Relaxed surfaces of AsP (Pnma)

Miller indices refer to the conventional cell with roughly a = 10.8 Å, b = 3.5 Å, c = 4.5 Å. A slab's termination, or an adsorbate's site, needn't be the most stable one. Unless it was free, the lattice is the bulk crystal's, which may come from another functional.

A (100) slab (4 As and 4 P atoms), relaxed in r2SCAN+D4:
8
Lattice="3.479 0 0 0 4.5705 0 0 0 21.6666" pbc="T T F"
As 0.87 0.548 6.95
P 2.609 2.121 7.03
P 0.87 4.405 9.2
As 2.609 2.829 9.282
As 0.87 1.741 12.385
P 2.609 0.165 12.466
P 0.87 2.45 14.637
As 2.609 4.023 14.716
